Relaxed crystal structures

ErTeI (Pmmn), relaxed in r2SCAN+rVV10:
{"group": "Pmmn", "origin": 2, "cell": {"a": 4.27, "b": 6.034, "c": 8.617}, "sites": [["Er", "2a", 0.25, 0.25, 0.1332], ["Te", "2b", 0.25, 0.75, 0.1184], ["I", "2b", 0.25, 0.75, 0.6221]]}

ErSeI (Pmmn), relaxed in r2SCAN+rVV10:
{"group": "Pmmn", "origin": 2, "cell": {"a": 4.162, "b": 5.569, "c": 8.831}, "sites": [["Er", "2a", 0.25, 0.25, 0.1246], ["Se", "2b", 0.25, 0.75, 0.0919], ["I", "2b", 0.25, 0.75, 0.6314]]}

ErNiBi (F-43m), relaxed in r2SCAN+rVV10:
{"group": "F-43m", "cell": {"a": 6.358}, "sites": [["Er", "4a", 0, 0, 0], ["Ni", "4c", 0.25, 0.25, 0.25], ["Bi", "4b", 0.5, 0.5, 0.5]]}

ErSiO (R-3m), relaxed in r2SCAN+rVV10:
{"group": "R-3m", "cell": {"a": 3.736, "c": 24.591}, "sites": [["Er", "6c", 0, 0, 0.2236], ["Si", "6c", 0, 0, 0.3533], ["O", "6c", 0, 0, 0.1316]]}

ErAsSe (Pnma), relaxed in r2SCAN+rVV10:
{"group": "Pnma", "cell": {"a": 17.234, "b": 3.847, "c": 3.878}, "sites": [["Er", "4c", 0.1396, 0.25, 0.2345], ["As", "4c", 0.0014, 0.25, 0.7173], ["Se", "4c", 0.3123, 0.25, 0.2368]]}

ErGeH (Cmcm), relaxed in r2SCAN+rVV10:
{"group": "Cmcm", "cell": {"a": 3.971, "b": 11.449, "c": 3.887}, "sites": [["Er", "4c", 0, 0.1496, 0.25], ["Ge", "4c", 0, 0.4333, 0.25], ["H", "4c", 0, 0.7444, 0.25]]}
